Relaxed surfaces of TaNbCu2Al2 (Amm2)

Miller indices refer to the conventional cell with roughly a = 8.1 Å, b = 5.1 Å, c = 8.6 Å. A slab's termination, or an adsorbate's site, needn't be the most stable one. Unless it was free, the lattice is the bulk crystal's, which may come from another functional.

A (100) slab (4 Al, 4 Cu, 2 Nb and 2 Ta atoms), relaxed in r2SCAN with the first 6 atoms held:
12
Lattice="4.962 0 0 -2.3941 4.3463 0 0 0 21.4638" pbc="T T F"
Cu 0.061 1.395 6.211
Cu -1.151 3.612 6.207
Cu 1.376 3.62 6.211
Nb 2.562 1.418 7.672
Al 0.121 2.861 8.103
Ta -2.39 4.344 8.703
Al 2.457 0.056 10.233
Cu 1.269 2.182 10.226
Al 3.704 2.167 10.233
Ta 4.949 0.008 11.677
Al 0.107 2.869 12.489
Nb 2.563 1.417 12.646

A (100) slab (4 Al, 4 Cu, 2 Nb and 2 Ta atoms), relaxed in r2SCAN with the first 6 atoms held:
12
Lattice="4.962 0 0 -2.3941 4.3463 0 0 0 21.4638" pbc="T T F"
Nb 2.558 1.421 6.328
Al 0.099 2.873 6.49
Ta 4.941 0.012 7.294
Al 2.448 0.067 8.746
Cu 1.267 2.183 8.746
Al 3.691 2.17 8.746
Ta 4.954 0.005 10.304
Al 0.123 2.859 10.837
Nb 2.577 1.409 11.32
Cu 0.067 1.397 12.754
Cu -1.146 3.609 12.751
Cu 1.377 3.614 12.754

A (100) slab with S added as an adsorbate (4 Al, 4 Cu, 2 Nb, 1 S and 2 Ta atoms), relaxed in r2SCAN with the first 6 atoms held:
13
Lattice="4.962 0 0 -2.3941 4.3463 0 0 0 21.4638" pbc="T T F"
Cu 0.061 1.395 6.211
Cu -1.151 3.612 6.207
Cu 1.376 3.62 6.211
Nb 2.562 1.418 7.672
Al 0.121 2.861 8.103
Ta -2.39 4.344 8.703
Al 2.435 0.086 10.181
Al 3.722 2.161 10.228
Cu 1.263 2.2 10.275
Ta 2.552 4.274 11.69
Al 0.11 3.068 12.405
Nb 2.572 1.499 12.738
S 0.061 1.268 13.806

A (100) slab with S added as an adsorbate (4 Al, 4 Cu, 2 Nb, 1 S and 2 Ta atoms), relaxed in r2SCAN with the first 6 atoms held:
13
Lattice="4.962 0 0 -2.3941 4.3463 0 0 0 21.4638" pbc="T T F"
Nb 2.558 1.421 6.328
Al 0.099 2.873 6.49
Ta 4.941 0.012 7.294
Al 2.448 0.067 8.746
Cu 1.267 2.183 8.746
Al 3.691 2.17 8.746
Ta 0.002 0.02 10.284
Al 0.151 2.878 10.824
Nb 2.533 1.385 11.344
Cu 0.023 1.403 12.74
Cu -1.135 3.651 12.698
Cu 1.42 3.574 12.781
S 2.916 1.847 13.761

A (100) slab (8 Al, 8 Cu, 4 Nb and 4 Ta atoms), relaxed in RPBE with the first 12 atoms held:
24
Lattice="5.0275 0 0 -2.4229 4.4051 0 0 0 29.6937" pbc="T T F"
Cu 0.071 1.416 6.19
Cu -1.156 3.656 6.193
Cu 1.398 3.66 6.19
Nb 2.612 1.428 7.707
Al 0.124 2.899 8.148
Ta 5.021 0.004 8.695
Al 2.478 0.07 10.273
Cu 1.284 2.213 10.273
Al 3.737 2.2 10.273
Ta -2.421 4.404 11.805
Al 0.125 2.899 12.41
Nb 2.6 1.435 12.848
Cu 0.07 1.38 14.342
Cu -1.185 3.673 14.348
Cu 1.429 3.679 14.342
Nb 2.603 1.433 15.838
Al 0.129 2.896 16.285
Ta 5.025 0.001 16.895
Al 2.481 0.063 18.429
Cu 1.277 2.217 18.434
Al 3.745 2.201 18.429
Ta 5.002 0.015 19.873
Al 0.099 2.914 20.741
Nb 2.594 1.439 20.855

A (100) slab with S added as an adsorbate (24 Al, 24 Cu, 12 Nb, 1 S and 12 Ta atoms), relaxed in RPBE with the first 36 atoms held:
73
Lattice="-7.4504 4.4051 0 -0.1816 -8.8102 0 0 0 29.6937" pbc="T T F"
Cu -3.811 -5.15 6.19
Cu -1.338 -5.154 6.193
Cu -7.561 -2.989 6.19
Cu -2.533 -2.989 6.19
Cu -6.234 -0.745 6.19
Cu -3.761 -0.749 6.193
Cu -1.207 -0.745 6.19
Cu -4.956 1.416 6.19
Cu -6.184 3.656 6.193
Nb -5.02 -2.977 7.707
Nb -7.443 1.428 7.707
Nb -2.416 1.428 7.707
Al -7.508 -1.506 8.148
Al -2.481 -1.506 8.148
Al -4.904 2.899 8.148
Ta -2.611 -4.401 8.695
Ta -5.034 0.004 8.695
Ta -0.006 0.004 8.695
Al -1.472 -6.61 10.273
Al -5.154 -4.335 10.273
Al -0.126 -4.335 10.273
Cu -6.348 -2.192 10.273
Al -3.895 -2.205 10.273
Cu -1.32 -2.192 10.273
Al -2.549 0.07 10.273
Al -6.318 2.2 10.273
Cu -3.743 2.213 10.273
Ta -2.603 -4.406 11.805
Ta -5.026 -0.001 11.805
Ta -7.449 4.404 11.805
Al -7.507 -1.506 12.41
Al -2.48 -1.506 12.41
Al -4.903 2.899 12.41
Nb -5.032 -2.97 12.848
Nb -7.454 1.435 12.848
Nb -2.427 1.435 12.848
Cu -6.391 -5.136 14.341
Cu -3.777 -5.133 14.337
Cu -7.562 -3.026 14.338
Cu -2.534 -3.025 14.345
Cu -6.204 -0.73 14.344
Cu -3.789 -0.733 14.346
Cu -1.177 -0.728 14.34
Cu -4.955 1.378 14.345
Cu -1.364 -5.139 14.35
Nb -7.452 1.434 15.832
Nb -5.027 -2.972 15.852
Nb -2.425 1.429 15.85
Al -5.072 -5.906 16.278
Al -7.501 -1.525 16.286
Al -2.483 -1.505 16.285
Ta -2.609 -4.409 16.895
Ta -5.026 0.001 16.895
Ta 0 -0.017 16.864
Cu -3.909 -6.586 18.436
Al -1.442 -6.615 18.444
Al -5.167 -4.344 18.445
Al -0.133 -4.324 18.377
Al -3.901 -2.206 18.433
Cu -1.338 -2.187 18.425
Al -2.545 0.063 18.441
Al -6.286 2.186 18.404
Cu -6.37 -2.181 18.473
Ta -2.613 -4.397 19.885
Ta -0.027 -0.107 19.878
Ta -5.069 0.021 19.886
Al -5.03 -5.937 20.727
Al -2.589 -1.52 20.737
Al -7.544 -1.229 20.735
Nb -7.462 1.517 20.845
Nb -2.516 -7.343 20.894
Nb -5.161 -2.923 20.874
S -7.556 -3.178 22.028

A (100) slab with S added as an adsorbate (24 Al, 24 Cu, 12 Nb, 1 S and 12 Ta atoms), relaxed in RPBE with the first 36 atoms held:
73
Lattice="-7.4504 4.4051 0 -0.1816 -8.8102 0 0 0 29.6937" pbc="T T F"
Nb -5.036 -2.968 6.342
Nb -7.458 1.437 6.342
Nb -2.431 1.437 6.342
Al -7.53 -1.493 6.456
Al -2.502 -1.493 6.456
Al -4.925 2.912 6.456
Ta -2.627 -4.392 7.321
Ta -5.049 0.013 7.321
Ta -0.022 0.013 7.321
Al -1.462 -6.611 8.767
Al -5.149 -4.343 8.767
Al -0.121 -4.343 8.767
Cu -6.353 -2.189 8.764
Al -3.885 -2.206 8.767
Cu -1.326 -2.189 8.764
Al -2.544 0.062 8.767
Al -6.308 2.199 8.767
Cu -3.749 2.216 8.764
Ta -2.603 -4.406 10.308
Ta -5.026 -0.001 10.308
Ta -7.449 4.404 10.308
Al -7.507 -1.506 10.913
Al -2.48 -1.506 10.913
Al -4.903 2.899 10.913
Nb -5.032 -2.97 11.351
Nb -7.454 1.435 11.351
Nb -2.427 1.435 11.351
Cu -3.78 -5.133 12.848
Cu -1.366 -5.137 12.848
Cu -7.561 -3.024 12.848
Cu -2.533 -3.024 12.848
Cu -6.203 -0.728 12.848
Cu -3.789 -0.732 12.848
Cu -1.176 -0.728 12.848
Cu -4.956 1.381 12.848
Cu -6.212 3.673 12.848
Nb -5.03 -2.974 14.347
Nb -7.451 1.435 14.346
Nb -2.424 1.432 14.342
Al -7.506 -1.505 14.782
Al -2.481 -1.508 14.783
Al -4.905 2.898 14.784
Ta -2.606 -4.405 15.374
Ta -5.025 0.003 15.374
Ta -7.448 4.403 15.377
Al -1.472 -6.606 16.901
Al -5.156 -4.333 16.914
Al -0.13 -4.332 16.913
Cu -6.35 -2.192 16.926
Al -3.902 -2.201 16.917
Cu -1.32 -2.189 16.925
Al -2.552 0.069 16.904
Al -6.322 2.202 16.919
Cu -3.746 2.213 16.92
Ta -0.191 -8.79 18.481
Ta -2.606 -4.411 18.463
Ta -5.023 0.013 18.492
Al -5.075 -5.906 19.034
Al -7.513 -1.505 19.027
Al -2.479 -1.491 19.025
Nb -2.608 -7.363 19.488
Nb -5.038 -2.996 19.52
Nb -7.459 1.417 19.513
Cu -6.362 -5.136 20.953
Cu -3.815 -5.128 21.014
Cu -1.312 -5.088 20.993
Cu -7.549 -2.987 21.008
Cu -2.539 -2.98 20.955
Cu -3.813 -0.814 20.966
Cu -1.183 -0.798 20.987
Cu -6.242 -0.748 20.971
Cu -5.023 1.406 20.989
S -2.397 -7.052 21.902

A (110) slab (32 Al, 32 Cu, 16 Nb and 16 Ta atoms), relaxed in RPBE:
96
Lattice="9.6196 0 0 0 17.3104 0 0 0 23.5665" pbc="T T F"
Cu 1.261 14.413 7.62
Cu 6.074 12.972 7.651
Al 5.358 10.72 8.266
Al 5.592 15.231 8.272
Al 5.376 2.283 8.367
Al 5.605 6.251 8.418
Al 2.964 15.969 8.41
Cu 0.544 16.654 8.44
Nb 2.526 1.596 8.517
Al 2.927 7.066 8.483
Nb 2.533 10.104 8.494
Al 7.891 11.565 8.487
Cu 0.697 12.258 8.463
Ta 7.479 0.16 8.588
Al 7.871 3.056 8.586
Cu 0.688 3.867 8.572
Cu 0.591 7.863 8.558
Ta 7.456 8.636 8.622
Nb 8.238 14.495 8.838
Ta 3.513 12.903 8.876
Nb 8.268 5.867 9.03
Ta 3.491 4.277 9.052
Cu 4.809 0.039 9.444
Cu 9.594 1.487 9.546
Cu 4.799 8.589 9.471
Cu 9.58 10.059 9.522
Nb 1.254 14.464 10.304
Ta 6.08 13.037 10.399
Ta 6.079 4.367 10.498
Nb 1.281 5.809 10.462
Al 4.222 10.724 10.585
Al 4.079 15.114 10.62
Cu 9.008 16.662 10.621
Al 4.21 2.083 10.664
Al 1.607 2.969 10.746
Cu 9.016 7.997 10.715
Al 1.62 11.592 10.656
Cu 8.88 12.313 10.664
Al 6.567 15.932 10.714
Cu 8.873 3.658 10.807
Al 4.088 6.464 10.765
Al 6.556 7.261 10.825
Ta 2.185 0.076 10.871
Ta 2.202 8.702 10.893
Nb 6.958 1.474 10.994
Nb 6.967 10.107 10.974
Cu 3.444 12.98 11.711
Cu 8.267 14.426 11.709
Cu 3.453 4.324 11.855
Cu 8.25 5.771 11.857
Nb 9.55 1.452 12.592
Nb 9.558 10.129 12.572
Ta 4.695 0.046 12.674
Ta 4.713 8.732 12.695
Al 0.341 15.917 12.742
Al 5.29 11.625 12.82
Cu 7.644 12.313 12.76
Al 2.81 15.119 12.802
Al 5.277 2.937 12.911
Cu 7.637 3.658 12.902
Al 2.818 6.459 12.947
Al 0.33 7.277 12.852
Cu 7.509 8.006 12.945
Al 2.688 10.739 12.903
Cu 7.5 16.653 12.851
Al 2.675 2.069 12.981
Ta 0.818 13.023 13.069
Nb 5.616 14.464 13.104
Ta 0.817 4.382 13.167
Nb 5.643 5.809 13.263
Cu 6.937 1.404 14.045
Cu 6.923 10.142 14.021
Cu 2.089 8.694 14.122
Cu 2.098 17.244 14.095
Ta 3.406 12.932 14.514
Nb 8.249 14.522 14.536
Ta 3.384 4.247 14.69
Nb 8.279 5.839 14.729
Ta 9.06 17.291 14.944
Ta 9.038 8.815 14.978
Nb 4.371 10.251 15.05
Al 8.645 11.712 14.981
Cu 6.209 12.522 14.994
Cu 6.306 16.518 15.008
Nb 4.364 1.448 15.072
Al 8.625 2.91 15.08
Cu 6.2 3.603 15.103
Cu 6.353 7.998 15.127
Al 1.292 14.906 15.149
Al 3.97 15.721 15.084
Al 3.933 7.314 15.156
Al 1.521 10.938 15.199
Al 1.539 2.065 15.301
Al 1.305 6.576 15.295
Cu 0.824 4.317 15.916
Cu 5.636 5.758 15.946

A (110) slab with S added as an adsorbate (32 Al, 32 Cu, 16 Nb, 1 S and 16 Ta atoms), relaxed in RPBE with the first 50 atoms held:
97
Lattice="9.6196 0 0 0 17.3104 0 0 0 23.5665" pbc="T T F"
Cu 6.074 12.972 6.401
Cu 1.261 14.413 6.37
Al 5.358 10.72 7.016
Al 5.592 15.231 7.022
Al 5.376 2.283 7.117
Al 5.605 6.251 7.168
Al 2.927 7.066 7.233
Nb 2.533 10.104 7.244
Al 7.891 11.565 7.237
Cu 0.697 12.258 7.213
Al 2.964 15.969 7.16
Cu 0.544 16.654 7.19
Ta 7.479 0.16 7.338
Nb 2.526 1.596 7.267
Al 7.871 3.056 7.336
Cu 0.688 3.867 7.322
Cu 0.591 7.863 7.308
Ta 7.456 8.636 7.372
Ta 3.513 12.903 7.626
Nb 8.238 14.495 7.588
Ta 3.491 4.277 7.802
Nb 8.268 5.867 7.78
Cu 4.809 0.039 8.194
Cu 4.799 8.589 8.221
Cu 9.594 1.487 8.296
Cu 9.58 10.059 8.272
Ta 6.08 13.037 9.149
Nb 1.254 14.464 9.054
Ta 6.079 4.367 9.248
Nb 1.281 5.809 9.212
Al 4.222 10.724 9.335
Al 4.21 2.083 9.414
Al 1.62 11.592 9.406
Cu 8.88 12.313 9.414
Al 4.079 15.114 9.37
Cu 9.008 16.662 9.371
Al 1.607 2.969 9.496
Al 4.088 6.464 9.515
Cu 9.016 7.997 9.465
Al 6.567 15.932 9.464
Ta 2.185 0.076 9.621
Cu 8.873 3.658 9.557
Al 6.556 7.261 9.575
Ta 2.202 8.702 9.643
Nb 6.958 1.474 9.744
Nb 6.967 10.107 9.724
Cu 3.444 12.98 10.461
Cu 8.267 14.426 10.459
Cu 3.453 4.324 10.605
Cu 8.25 5.771 10.607
Nb 9.537 1.479 11.291
Nb 9.563 10.128 11.319
Ta 4.71 8.726 11.442
Ta 4.715 0.044 11.471
Cu 7.634 12.319 11.502
Al 2.796 15.129 11.535
Al 0.307 15.93 11.54
Cu 7.629 3.668 11.637
Al 0.331 7.275 11.601
Al 2.689 10.729 11.649
Al 5.29 11.61 11.56
Cu 7.502 16.645 11.637
Al 2.669 2.053 11.732
Al 5.273 2.944 11.661
Al 2.816 6.456 11.696
Cu 7.509 8.003 11.695
Ta 0.829 13.004 11.807
Nb 5.631 14.45 11.849
Ta 0.811 4.381 11.905
Nb 5.642 5.818 12.01
Cu 6.94 1.418 12.769
Cu 6.921 10.13 12.767
Cu 2.086 8.692 12.874
Cu 2.076 17.236 12.879
Ta 3.413 12.925 13.253
Ta 3.381 4.239 13.437
Nb 8.185 14.5 13.384
Nb 8.278 5.828 13.479
Ta 9.037 8.81 13.724
Al 8.648 11.7 13.7
Cu 6.192 12.471 13.733
Ta 9.05 0.046 13.797
Nb 4.356 1.507 13.848
Al 8.637 2.911 13.796
Cu 6.212 3.618 13.845
Nb 4.367 10.238 13.797
Al 1.332 14.847 13.841
Al 3.945 15.708 13.832
Cu 6.229 16.539 13.8
Al 3.931 7.31 13.904
Cu 6.354 7.996 13.881
Al 1.522 10.94 13.943
Al 1.302 6.581 14.045
Al 1.534 2.065 14.063
Cu 0.826 4.324 14.664
Cu 5.63 5.758 14.697
S 7.885 15.924 15.343

A (110) slab with S added as an adsorbate (32 Al, 32 Cu, 16 Nb, 1 S and 16 Ta atoms), relaxed in RPBE with the first 50 atoms held:
97
Lattice="9.6196 0 0 0 17.3104 0 0 0 23.5665" pbc="T T F"
Cu 6.074 12.972 6.401
Cu 1.261 14.413 6.37
Al 5.358 10.72 7.016
Al 5.592 15.231 7.022
Al 5.376 2.283 7.117
Al 5.605 6.251 7.168
Al 2.927 7.066 7.233
Nb 2.533 10.104 7.244
Al 7.891 11.565 7.237
Cu 0.697 12.258 7.213
Al 2.964 15.969 7.16
Cu 0.544 16.654 7.19
Ta 7.479 0.16 7.338
Nb 2.526 1.596 7.267
Al 7.871 3.056 7.336
Cu 0.688 3.867 7.322
Cu 0.591 7.863 7.308
Ta 7.456 8.636 7.372
Ta 3.513 12.903 7.626
Nb 8.238 14.495 7.588
Ta 3.491 4.277 7.802
Nb 8.268 5.867 7.78
Cu 4.809 0.039 8.194
Cu 4.799 8.589 8.221
Cu 9.594 1.487 8.296
Cu 9.58 10.059 8.272
Ta 6.08 13.037 9.149
Nb 1.254 14.464 9.054
Ta 6.079 4.367 9.248
Nb 1.281 5.809 9.212
Al 4.222 10.724 9.335
Al 4.21 2.083 9.414
Al 1.62 11.592 9.406
Cu 8.88 12.313 9.414
Al 4.079 15.114 9.37
Cu 9.008 16.662 9.371
Al 1.607 2.969 9.496
Al 4.088 6.464 9.515
Cu 9.016 7.997 9.465
Al 6.567 15.932 9.464
Ta 2.185 0.076 9.621
Cu 8.873 3.658 9.557
Al 6.556 7.261 9.575
Ta 2.202 8.702 9.643
Nb 6.958 1.474 9.744
Nb 6.967 10.107 9.724
Cu 3.444 12.98 10.461
Cu 8.267 14.426 10.459
Cu 3.453 4.324 10.605
Cu 8.25 5.771 10.607
Nb 9.538 1.481 11.293
Nb 9.561 10.126 11.317
Ta 4.69 0.05 11.424
Ta 4.708 8.728 11.444
Cu 7.644 12.306 11.499
Al 2.802 15.122 11.546
Al 0.325 15.921 11.541
Cu 7.636 3.663 11.649
Al 0.331 7.275 11.602
Al 5.293 11.617 11.557
Cu 7.517 16.652 11.617
Al 2.668 2.06 11.729
Al 5.28 2.933 11.66
Al 2.817 6.458 11.696
Cu 7.507 8 11.695
Al 2.685 10.736 11.651
Ta 0.819 13.021 11.821
Ta 0.816 4.381 11.908
Nb 5.598 14.464 11.86
Nb 5.643 5.811 12.011
Cu 6.957 1.411 12.791
Cu 6.922 10.131 12.762
Cu 2.086 8.698 12.882
Cu 2.08 17.234 12.856
Ta 3.426 12.925 13.265
Nb 8.227 14.452 13.301
Ta 3.383 4.241 13.435
Nb 8.28 5.829 13.482
Ta 9.034 8.805 13.725
Al 8.64 11.687 13.719
Cu 6.196 12.502 13.714
Cu 6.256 16.547 13.716
Ta 9.093 0.026 13.761
Nb 4.357 1.465 13.822
Al 8.636 2.905 13.82
Cu 6.203 3.609 13.848
Nb 4.367 10.246 13.791
Al 3.95 15.726 13.839
Al 3.933 7.308 13.906
Cu 6.354 7.997 13.881
Al 1.521 10.962 13.949
Al 1.374 14.784 13.949
Al 1.305 6.577 14.045
Al 1.54 2.062 14.059
Cu 0.826 4.32 14.662
Cu 5.635 5.756 14.696
S 9.214 15.478 15.36

A (110) slab with S added as an adsorbate (32 Al, 32 Cu, 16 Nb, 1 S and 16 Ta atoms), relaxed in RPBE with the first 50 atoms held:
97
Lattice="9.6196 0 0 0 17.3104 0 0 0 23.5665" pbc="T T F"
Cu 6.074 12.972 6.401
Cu 1.261 14.413 6.37
Al 5.358 10.72 7.016
Al 5.592 15.231 7.022
Al 5.376 2.283 7.117
Al 5.605 6.251 7.168
Al 2.927 7.066 7.233
Nb 2.533 10.104 7.244
Al 7.891 11.565 7.237
Cu 0.697 12.258 7.213
Al 2.964 15.969 7.16
Cu 0.544 16.654 7.19
Ta 7.479 0.16 7.338
Nb 2.526 1.596 7.267
Al 7.871 3.056 7.336
Cu 0.688 3.867 7.322
Cu 0.591 7.863 7.308
Ta 7.456 8.636 7.372
Ta 3.513 12.903 7.626
Nb 8.238 14.495 7.588
Ta 3.491 4.277 7.802
Nb 8.268 5.867 7.78
Cu 4.809 0.039 8.194
Cu 4.799 8.589 8.221
Cu 9.594 1.487 8.296
Cu 9.58 10.059 8.272
Ta 6.08 13.037 9.149
Nb 1.254 14.464 9.054
Ta 6.079 4.367 9.248
Nb 1.281 5.809 9.212
Al 4.222 10.724 9.335
Al 4.21 2.083 9.414
Al 1.62 11.592 9.406
Cu 8.88 12.313 9.414
Al 4.079 15.114 9.37
Cu 9.008 16.662 9.371
Al 1.607 2.969 9.496
Al 4.088 6.464 9.515
Cu 9.016 7.997 9.465
Al 6.567 15.932 9.464
Ta 2.185 0.076 9.621
Cu 8.873 3.658 9.557
Al 6.556 7.261 9.575
Ta 2.202 8.702 9.643
Nb 6.958 1.474 9.744
Nb 6.967 10.107 9.724
Cu 3.444 12.98 10.461
Cu 8.267 14.426 10.459
Cu 3.453 4.324 10.605
Cu 8.25 5.771 10.607
Nb 9.558 1.449 11.34
Nb 9.543 10.156 11.298
Ta 4.693 0.043 11.423
Ta 4.729 8.729 11.477
Cu 7.633 12.324 11.501
Al 0.341 15.914 11.49
Cu 7.632 3.657 11.646
Al 0.296 7.294 11.636
Al 5.286 11.625 11.576
Al 2.808 15.116 11.552
Cu 7.5 16.652 11.601
Al 2.678 2.064 11.732
Al 5.28 2.925 11.658
Al 2.808 6.466 11.677
Cu 7.504 7.999 11.72
Al 2.68 10.723 11.654
Ta 0.812 13.02 11.804
Nb 5.616 14.472 11.848
Ta 0.831 4.365 11.921
Nb 5.648 5.787 11.999
Cu 6.932 10.148 12.749
Cu 6.936 1.396 12.798
Cu 2.101 17.235 12.841
Cu 2.062 8.687 12.908
Ta 3.4 12.926 13.26
Nb 8.248 14.511 13.284
Ta 3.409 4.254 13.445
Nb 8.225 5.83 13.547
Al 8.637 11.7 13.709
Cu 6.204 12.544 13.738
Ta 9.06 17.281 13.695
Nb 4.373 1.437 13.821
Al 8.641 2.892 13.8
Cu 6.209 3.612 13.846
Ta 9.026 8.829 13.84
Nb 4.342 10.286 13.819
Al 3.97 15.718 13.833
Cu 6.31 16.506 13.761
Al 3.905 7.302 13.908
Cu 6.236 8.05 13.875
Al 1.29 14.898 13.897
Al 1.343 6.49 13.96
Al 1.506 10.936 13.954
Al 1.551 2.04 14.052
Cu 0.843 4.271 14.681
Cu 5.581 5.747 14.738
S 7.842 7.382 15.424

A (010) slab (16 Al, 16 Cu, 8 Nb and 8 Ta atoms), relaxed in RPBE:
48
Lattice="8.1454 0 0 0 8.6552 0 0 0 25.0503" pbc="T T F"
Al 4.073 6.718 7.452
Cu 0 7.741 7.509
Al 1.938 2.947 8.632
Al 6.207 2.947 8.632
Cu 4.073 4.366 8.582
Cu 0 1.398 8.68
Nb 1.585 5.868 8.831
Nb 6.561 5.868 8.831
Ta 2.489 8.608 8.881
Ta 5.656 8.608 8.881
Al 4.073 2.1 9.84
Cu 0 3.694 9.92
Al 4.073 6.421 9.954
Cu 0 7.995 9.959
Nb 1.508 1.482 11.231
Nb 6.637 1.482 11.231
Ta 2.525 4.364 11.203
Ta 5.621 4.364 11.203
Cu 0 5.769 11.253
Al 1.944 7.277 11.338
Al 6.201 7.277 11.338
Cu 4.073 8.649 11.273
Al 4.073 2.138 12.393
Cu 0 3.661 12.401
Cu 0 7.989 12.649
Al 4.073 6.465 12.657
Al 1.944 2.949 13.712
Al 6.201 2.949 13.712
Ta 2.525 0.037 13.847
Ta 5.621 0.037 13.847
Cu 0 1.441 13.797
Cu 4.073 4.322 13.777
Nb 1.508 5.81 13.819
Nb 6.637 5.81 13.819
Al 4.073 2.093 15.096
Cu 0 3.668 15.092
Cu 0 8.022 15.131
Al 4.073 6.428 15.21
Nb 1.585 1.541 16.219
Nb 6.561 1.541 16.219
Ta 2.489 4.281 16.169
Ta 5.656 4.281 16.169
Cu 0 5.726 16.371
Al 1.938 7.275 16.418
Al 6.207 7.275 16.418
Cu 4.073 0.038 16.468
Cu 0 3.413 17.541
Al 4.073 2.39 17.599

A (010) slab with S added as an adsorbate (16 Al, 16 Cu, 8 Nb, 1 S and 8 Ta atoms), relaxed in RPBE with the first 26 atoms held:
49
Lattice="8.1454 0 0 0 8.6552 0 0 0 25.0503" pbc="T T F"
Al 4.073 6.718 6.202
Cu 0 7.741 6.259
Cu 4.073 4.366 7.332
Cu 0 1.398 7.43
Al 1.938 2.947 7.382
Al 6.207 2.947 7.382
Nb 1.585 5.868 7.581
Nb 6.561 5.868 7.581
Ta 2.489 8.608 7.631
Ta 5.656 8.608 7.631
Al 4.073 2.1 8.59
Cu 0 3.694 8.67
Al 4.073 6.421 8.704
Cu 0 7.995 8.709
Nb 1.508 1.482 9.981
Nb 6.637 1.482 9.981
Ta 2.525 4.364 9.953
Ta 5.621 4.364 9.953
Cu 0 5.769 10.003
Cu 4.073 8.649 10.023
Al 1.944 7.277 10.088
Al 6.201 7.277 10.088
Al 4.073 2.138 11.143
Cu 0 3.661 11.151
Al 4.073 6.465 11.407
Cu 0 7.989 11.399
Cu 0.013 1.444 12.54
Al 6.206 2.946 12.471
Al 1.946 2.958 12.493
Cu 4.071 4.321 12.532
Ta 2.532 0.032 12.572
Ta 5.612 0.033 12.577
Nb 1.509 5.819 12.564
Nb 6.638 5.808 12.556
Al 4.052 2.091 13.881
Cu 0.022 3.655 13.869
Al 4.084 6.455 13.938
Cu 8.137 8.043 13.88
Ta 5.659 4.308 14.894
Nb 1.537 1.511 15.024
Nb 6.579 1.5 14.958
Ta 2.561 4.334 14.967
Cu 8.136 5.731 15.103
Al 1.94 7.279 15.132
Cu 4.094 0.032 15.217
Al 6.218 7.263 15.169
Cu 7.908 3.441 16.333
Al 4.313 2.364 16.437
S 2.063 2.991 17.014

A (010) slab with S added as an adsorbate (16 Al, 16 Cu, 8 Nb, 1 S and 8 Ta atoms), relaxed in RPBE with the first 26 atoms held:
49
Lattice="8.1454 0 0 0 8.6552 0 0 0 25.0503" pbc="T T F"
Al 4.073 6.718 6.202
Cu 0 7.741 6.259
Cu 4.073 4.366 7.332
Cu 0 1.398 7.43
Al 1.938 2.947 7.382
Al 6.207 2.947 7.382
Nb 1.585 5.868 7.581
Nb 6.561 5.868 7.581
Ta 2.489 8.608 7.631
Ta 5.656 8.608 7.631
Al 4.073 2.1 8.59
Cu 0 3.694 8.67
Al 4.073 6.421 8.704
Cu 0 7.995 8.709
Nb 1.508 1.482 9.981
Nb 6.637 1.482 9.981
Ta 2.525 4.364 9.953
Ta 5.621 4.364 9.953
Cu 0 5.769 10.003
Cu 4.073 8.649 10.023
Al 1.944 7.277 10.088
Al 6.201 7.277 10.088
Al 4.073 2.138 11.143
Cu 0 3.661 11.151
Al 4.073 6.465 11.407
Cu 0 7.989 11.399
Al 1.938 2.944 12.472
Al 6.208 2.944 12.472
Cu 4.073 4.321 12.524
Ta 2.526 0.018 12.587
Ta 5.619 0.018 12.587
Cu 0 1.428 12.592
Nb 1.519 5.818 12.569
Nb 6.626 5.818 12.569
Al 4.073 2.119 13.831
Cu 0 7.965 13.846
Cu 0 3.666 13.86
Al 4.073 6.429 13.957
Ta 2.456 4.318 14.921
Ta 5.689 4.318 14.921
Nb 1.584 1.551 15.061
Nb 6.562 1.551 15.061
Cu 4.073 0.068 15.167
Cu 0 5.714 15.159
Al 1.95 7.279 15.178
Al 6.196 7.279 15.178
Al 4.073 2.431 16.326
Cu 0 3.531 16.358
S 0 1.262 16.879
